Relaxed structures from a DFT study of the gas-phase ligand exchange Pt(MeCp)(CH3)3 + AlH3 → PtH(CH3)3 + AlH2(MeCp)

They can include metastable forms and fragments. Learned potentials proposed many of the starting structures.

The products' complex (1 Al, 9 C, 19 H and 1 Pt atoms, singlet), relaxed in ωB97X-D3(BJ):
30
pbc="F F F"
Pt -1.003 -0.341 0.667
C -2.961 -0.909 0.493
H -3.28 -1.523 1.346
H -3.582 -0.002 0.46
H -3.096 -1.481 -0.435
C -1.535 0.457 2.5
H -2.208 1.321 2.372
H -2.049 -0.271 3.145
H -0.63 0.8 3.03
C -1.519 1.652 -0.633
H -0.918 2.49 -1.048
H -2.449 1.585 -1.219
H -1.775 2.004 0.373
C 3.081 -0.867 -2.216
H 3.519 -1.871 -2.118
H 3.888 -0.163 -2.477
H 2.378 -0.882 -3.065
C 2.397 -0.449 -0.945
C 1.677 0.812 -0.773
H 2.025 1.738 -1.247
C 1.208 0.808 0.627
H 0.856 1.689 1.166
C 1.55 -0.423 1.193
H 1.4 -0.706 2.235
C 2.275 -1.189 0.211
H 2.635 -2.209 0.353
Al -0.167 0.396 -1.532
H -0.365 0.353 -3.102
H -0.547 -1.165 -0.801
H -0.806 -1.654 1.439

An intermediate (1 Al, 9 C, 19 H and 1 Pt atoms, singlet), relaxed in ωB97X-D3(BJ):
30
pbc="F F F"
Pt -0.838 0.386 -0.347
C -1.213 2.363 0.143
H -1.77 2.441 1.089
H -0.256 2.901 0.252
H -1.793 2.87 -0.643
C -2.592 0.388 -1.393
H -3.385 0.801 -0.756
H -2.838 -0.644 -1.674
H -2.486 1.003 -2.296
C 0.121 1.111 -2.037
H 0.045 0.399 -2.873
H 1.189 1.28 -1.824
H -0.314 2.07 -2.358
C 2.533 -1.223 -0.74
H 2.995 -2.221 -0.742
H 3.32 -0.473 -0.91
H 1.833 -1.164 -1.59
C 1.816 -0.961 0.549
C 1.317 0.308 0.994
H 1.572 1.272 0.554
C 0.698 0.118 2.266
H 0.217 0.899 2.856
C 0.73 -1.252 2.583
H 0.381 -1.715 3.508
C 1.43 -1.929 1.498
H 1.696 -2.987 1.475
Al -0.667 -1.641 0.96
H -0.523 -1.268 -0.812
H -1.496 -2.959 1.228
H -1.723 -0.174 1.039

The reactants' complex (1 Al, 9 C, 19 H and 1 Pt atoms, singlet), relaxed in ωB97X-D3(BJ):
30
pbc="F F F"
Pt 0.239 -0.023 -0.067
C 0.072 0.166 -2.129
H 1.05 0.109 -2.621
H -0.593 -0.595 -2.562
H -0.376 1.151 -2.326
C 2.215 -0.642 -0.135
H 2.311 -1.706 0.129
H 2.768 -0.053 0.612
H 2.657 -0.481 -1.126
C 1.15 1.818 -0.31
H 1.63 2.099 0.639
H 0.377 2.556 -0.566
H 1.907 1.803 -1.103
C -1.763 2.298 1.404
H -2.485 2.465 2.219
H -2.222 2.643 0.467
H -0.877 2.917 1.606
C -1.402 0.846 1.323
C -0.396 0.175 2.115
H 0.238 0.646 2.865
C -0.407 -1.206 1.772
H 0.238 -1.981 2.182
C -1.383 -1.407 0.746
H -1.691 -2.361 0.326
C -1.992 -0.129 0.478
H -2.779 0.057 -0.252
Al 0.376 -2.571 -1.336
H 1.549 -2.399 -2.393
H -1.101 -2.754 -1.93
H 0.688 -3.442 -0.027
